Relaxed structures: R-3m MoB2(01-12) on P63mc GaN(11-20)

4 cells of MoB2(01-12) on 3 of GaN(11-20), with [20-2-1] along [1-101]; the film is strained by +2.0% and −2.8% in the plane and +0.4% along its normal. The learned potential PET-MAD placed the film on the substrate, for up to three pairs of terminations. DFT then relaxed up to 6 Å on each side of the interface, with the rest of the substrate held and the rest of the film rigid, and the same atoms of each slab alone.

The interface (80 B, 72 Ga, 40 Mo and 72 N atoms), relaxed in r2SCAN+rVV10:
264
Lattice="5.1828 5.512 0 -10.3655 5.512 0 0 0 44.8" pbc="T T F"
N -4.525 4.575 7.037
N 0.658 4.575 7.037
N -7.115 6.446 7.036
N -1.933 6.446 7.036
N 3.25 6.446 7.036
N -4.525 10.087 7.037
Ga -0.126 0.725 7.264
Ga -7.901 4.783 7.262
Ga -2.718 4.783 7.262
Ga 2.465 4.783 7.262
Ga -5.309 6.237 7.264
Ga -0.126 6.237 7.264
N 0.642 1.835 8.623
Ga -2.591 1.857 8.585
Ga -5.184 3.653 8.584
N -1.95 3.675 8.623
Ga -0.001 3.653 8.584
N 3.233 3.675 8.623
N -4.54 7.347 8.623
N 0.642 7.347 8.623
Ga -7.774 7.369 8.585
Ga -2.591 7.369 8.585
Ga -5.184 9.165 8.584
N -1.95 9.187 8.623
Ga -0.005 0.911 10.24
Ga -7.779 4.6 10.24
N -4.551 4.583 10.212
Ga -2.597 4.6 10.24
N 0.632 4.583 10.212
Ga 2.586 4.6 10.24
N -7.143 6.439 10.212
Ga -5.188 6.424 10.24
N -1.96 6.439 10.212
Ga -0.005 6.424 10.24
N 3.223 6.439 10.212
N -4.551 10.095 10.212
Ga -2.592 1.837 11.807
N 0.639 1.837 11.807
Ga -5.183 3.675 11.807
N -1.953 3.675 11.807
Ga 0 3.675 11.807
N 3.23 3.675 11.807
Ga -7.774 7.349 11.807
N -4.544 7.349 11.807
Ga -2.592 7.349 11.807
N 0.639 7.349 11.807
Ga -5.183 9.187 11.807
N -1.953 9.187 11.807
Ga 0 0.919 13.398
Ga -7.774 4.593 13.398
N -4.544 4.593 13.398
Ga -2.592 4.593 13.398
N 0.639 4.593 13.398
Ga 2.591 4.593 13.398
N -7.135 6.431 13.398
Ga -5.183 6.431 13.398
N -1.953 6.431 13.398
Ga 0 6.431 13.398
N 3.23 6.431 13.398
N -4.544 10.105 13.398
Ga -2.592 1.837 14.989
N 0.639 1.837 14.989
Ga -5.183 3.675 14.989
N -1.953 3.675 14.989
Ga 0 3.675 14.989
N 3.23 3.675 14.989
Ga -7.774 7.349 14.989
N -4.544 7.349 14.989
Ga -2.592 7.349 14.989
N 0.639 7.349 14.989
Ga -5.183 9.187 14.989
N -1.953 9.187 14.989
Ga 0 0.919 16.581
Ga -7.774 4.593 16.581
N -4.544 4.593 16.581
Ga -2.592 4.593 16.581
N 0.639 4.593 16.581
Ga 2.591 4.593 16.581
N -7.135 6.431 16.581
Ga -5.183 6.431 16.581
N -1.953 6.431 16.581
Ga 0 6.431 16.581
N 3.23 6.431 16.581
N -4.544 10.105 16.581
Ga -2.592 1.837 18.172
N 0.639 1.837 18.172
Ga -5.183 3.675 18.172
N -1.953 3.675 18.172
Ga 0 3.675 18.172
N 3.23 3.675 18.172
Ga -7.774 7.349 18.172
N -4.544 7.349 18.172
Ga -2.592 7.349 18.172
N 0.639 7.349 18.172
Ga -5.183 9.187 18.172
N -1.953 9.187 18.172
Ga -7.786 4.601 19.746
N 0.648 4.597 19.73
N -7.14 6.435 19.749
Ga -5.194 6.406 19.698
N -1.928 6.411 19.745
Ga -0.018 0.919 19.753
N -4.536 4.575 19.766
Ga -2.583 4.583 19.798
Ga 2.599 4.602 19.781
Ga 0.015 6.427 19.777
N 3.208 6.454 19.806
N -4.554 10.115 19.753
N -4.487 7.369 21.188
N 0.634 1.846 21.328
Ga -5.185 3.639 21.339
Ga -0.012 3.669 21.282
Ga -2.551 7.34 21.324
Ga -7.785 7.376 21.34
Ga -5.188 9.171 21.34
N -1.945 9.183 21.315
Ga -2.625 1.85 21.442
N -1.958 3.683 21.446
N 3.234 3.696 21.395
N 0.606 7.327 21.427
Ga -5.122 6.395 22.668
N 0.678 4.608 22.792
N -7.069 6.385 22.822
Ga -0.04 0.886 22.873
Ga -7.833 4.609 22.861
N -4.482 4.56 22.922
N -4.571 10.131 22.891
Ga 2.618 4.644 23.017
N -1.997 6.445 22.957
Ga -2.524 4.601 23.117
Ga -0.028 6.408 23.057
N 3.174 6.493 23.055
N -4.813 7.472 24.193
Ga 0.208 3.575 24.281
N -2.073 9.14 24.423
Ga -5.342 3.998 24.489
Ga -2.957 7.242 24.505
Ga -6.766 7.278 24.527
N 0.154 1.708 24.556
N 3.234 3.806 24.684
Ga -5.014 9.383 24.67
Ga -1.854 1.866 24.905
N -1.735 3.983 24.888
N 0.427 6.852 24.908
B 2.681 4.181 26.087
Mo -7.637 4.843 26.129
Mo 1.472 2.121 26.165
Mo 0.082 5.062 26.19
B 1.177 7.039 26.168
Mo -1.138 7.686 26.223
B -1.866 4.088 26.463
B -5.308 4.228 26.491
B -6.774 6.899 26.591
B -4.378 9.6 26.732
B -3.038 6.858 26.783
B -0.391 1.372 27.021
B 2.02 5.603 27.073
B -4.464 2.926 27.248
B -0.391 3.107 27.267
B -5.797 5.682 27.252
B -9.449 5.759 27.294
B -1.725 5.759 27.287
B -7.118 8.444 27.275
B -3.046 8.54 27.322
Mo -2.375 2.142 27.685
Mo 4.083 4.928 27.863
Mo -3.701 4.962 27.875
Mo -5.007 7.69 27.894
Mo 1.349 3.782 28.532
Mo -6.405 3.756 28.556
Mo -7.707 6.531 28.617
Mo 0.095 6.506 28.564
B -4.199 3.022 29.003
B -5.539 5.786 29.041
B 2.234 5.786 28.957
B -6.839 8.569 29.035
B -0.582 2.949 29.12
B -1.862 5.686 29.137
B -9.652 5.694 29.17
B -3.162 8.453 29.165
B 0.801 1.901 29.821
B -8.26 4.638 29.829
B -0.483 4.645 29.818
B -1.772 7.388 29.822
B -4.641 4.503 29.877
B 3.112 4.528 29.873
B -5.936 7.28 29.89
B 1.837 7.253 29.852
Mo -1.169 1.055 30.331
Mo -2.455 3.796 30.323
Mo -3.75 6.564 30.346
Mo -5.049 9.325 30.36
Mo -6.475 5.374 31.113
Mo 1.299 5.374 31.113
Mo -7.771 8.13 31.113
Mo 0.003 8.13 31.113
B -2.992 1.907 31.585
B -4.287 4.663 31.585
B 3.487 4.663 31.585
B -5.583 7.419 31.585
B 0.63 1.804 31.656
B -8.44 4.56 31.656
B -0.666 4.56 31.656
B -1.961 7.316 31.656
B 0.741 3.49 32.347
B -8.329 6.246 32.347
B -0.555 6.246 32.347
B -1.85 9.002 32.347
B -3.407 3.384 32.419
B -4.702 6.14 32.419
B 3.072 6.14 32.419
B -5.998 8.896 32.419
Mo -1.221 2.672 32.893
Mo -2.517 5.428 32.893
Mo -3.812 8.184 32.893
Mo -5.108 10.94 32.893
Mo -5.246 4.247 33.658
Mo 2.529 4.247 33.658
Mo -6.541 7.003 33.658
Mo 1.233 7.003 33.658
B -3.041 3.536 34.129
B -4.337 6.292 34.129
B 3.437 6.292 34.129
B -5.633 9.048 34.129
B 0.553 3.412 34.192
B -8.517 6.168 34.192
B -0.743 6.168 34.192
B -2.038 8.924 34.192
B 1.951 2.354 34.84
B -7.119 5.11 34.84
B 0.655 5.11 34.84
B -0.641 7.866 34.84
B -2.166 2.255 34.987
B -3.461 5.011 34.987
B 4.313 5.011 34.987
B -4.757 7.767 34.987
Mo -0.002 1.529 35.422
Mo -1.298 4.285 35.422
Mo -2.593 7.041 35.422
Mo -3.889 9.797 35.422
Mo -4.025 3.1 36.14
Mo -5.321 5.856 36.14
Mo 2.454 5.856 36.14
Mo -6.616 8.613 36.14
B 1.774 2.269 36.801
B -7.295 5.025 36.801
B 0.479 5.025 36.801
B -0.817 7.781 36.801
B -1.951 2.329 36.851
B -3.246 5.085 36.851
B 4.528 5.085 36.851
B -4.542 7.841 36.851
B -5.994 3.942 37.063
B 1.78 3.942 37.063
B -7.289 6.698 37.063
B 0.485 6.698 37.063
B -0.973 1.091 37.53
B -2.269 3.847 37.53
B -3.564 6.603 37.53
B -4.86 9.359 37.53
Mo -0.146 3.111 37.81
Mo -9.215 5.867 37.81
Mo -1.441 5.867 37.81
Mo -2.737 8.623 37.81

The strained slab of R-3m MoB2(01-12) alone (80 B and 40 Mo atoms), relaxed in r2SCAN+rVV10:
120
Lattice="5.1828 5.512 0 -10.3655 5.512 0 0 0 25.6" pbc="T T F"
Mo 1.447 2.152 7.013
Mo -7.623 4.908 7.013
Mo 0.151 4.908 7.013
Mo -1.145 7.664 7.013
B -5.476 4.179 7.239
B 2.298 4.179 7.239
B -6.772 6.935 7.239
B 1.002 6.935 7.239
B -0.455 1.339 7.716
B -1.751 4.095 7.716
B -3.047 6.851 7.716
B -4.342 9.607 7.716
B -4.496 2.95 7.905
B -5.792 5.706 7.905
B 1.982 5.706 7.905
B -7.087 8.462 7.905
B -0.435 3.014 8.034
B -9.505 5.77 8.034
B -1.731 5.77 8.034
B -3.026 8.526 8.034
Mo -2.423 2.191 8.645
Mo -3.719 4.947 8.645
Mo 4.055 4.947 8.645
Mo -5.015 7.703 8.645
Mo -6.426 3.752 9.376
Mo 1.348 3.752 9.376
Mo -7.722 6.509 9.376
Mo 0.052 6.509 9.376
B -4.267 3.032 9.801
B -5.563 5.788 9.801
B 2.211 5.788 9.801
B -6.858 8.544 9.801
B -0.597 2.935 9.955
B -9.667 5.691 9.955
B -1.893 5.691 9.955
B -3.188 8.447 9.955
B 0.784 1.879 10.617
B -8.286 4.635 10.617
B -0.512 4.635 10.617
B -1.807 7.391 10.617
B -4.691 4.508 10.659
B 3.084 4.508 10.659
B -5.986 7.264 10.659
B 1.788 7.264 10.659
Mo -1.193 1.045 11.132
Mo -2.488 3.801 11.132
Mo -3.784 6.557 11.132
Mo -5.08 9.313 11.132
Mo -6.505 5.367 11.911
Mo 1.269 5.367 11.911
Mo -7.8 8.123 11.911
Mo -0.026 8.123 11.911
B -3.021 1.899 12.382
B -4.317 4.655 12.382
B 3.458 4.655 12.382
B -5.612 7.411 12.382
B 0.601 1.797 12.454
B -8.469 4.553 12.454
B -0.695 4.553 12.454
B -1.99 7.309 12.454
B 0.712 3.483 13.144
B -8.358 6.239 13.144
B -0.584 6.239 13.144
B -1.879 8.995 13.144
B -3.436 3.377 13.217
B -4.732 6.133 13.217
B 3.042 6.133 13.217
B -6.027 8.889 13.217
Mo -1.25 2.665 13.69
Mo -2.546 5.421 13.69
Mo -3.842 8.177 13.69
Mo -5.137 10.933 13.69
Mo -5.275 4.239 14.455
Mo 2.499 4.239 14.455
Mo -6.57 6.995 14.455
Mo 1.204 6.995 14.455
B -3.071 3.528 14.926
B -4.366 6.284 14.926
B 3.408 6.284 14.926
B -5.662 9.04 14.926
B 0.524 3.404 14.989
B -8.546 6.16 14.989
B -0.772 6.16 14.989
B -2.067 8.916 14.989
B 1.922 2.347 15.638
B -7.148 5.103 15.638
B 0.626 5.103 15.638
B -0.67 7.859 15.638
B -2.195 2.248 15.784
B -3.491 5.004 15.784
B 4.283 5.004 15.784
B -4.786 7.76 15.784
Mo -0.031 1.521 16.22
Mo -1.327 4.277 16.22
Mo -2.623 7.033 16.22
Mo -3.918 9.789 16.22
Mo -4.054 3.093 16.937
Mo -5.35 5.849 16.937
Mo 2.424 5.849 16.937
Mo -6.645 8.605 16.937
B -1.98 2.322 17.648
B 1.745 2.261 17.599
B -7.325 5.018 17.599
B 0.45 5.018 17.599
B -3.275 5.078 17.648
B 4.499 5.078 17.648
B -4.571 7.834 17.648
B -0.846 7.774 17.599
B -6.023 3.935 17.86
B 1.751 3.935 17.86
B -7.319 6.691 17.86
B 0.456 6.691 17.86
B -1.002 1.084 18.327
B -2.298 3.84 18.327
B -3.594 6.596 18.327
B -4.889 9.352 18.327
Mo -0.175 3.104 18.607
Mo -9.245 5.86 18.607
Mo -1.471 5.86 18.607
Mo -2.766 8.616 18.607
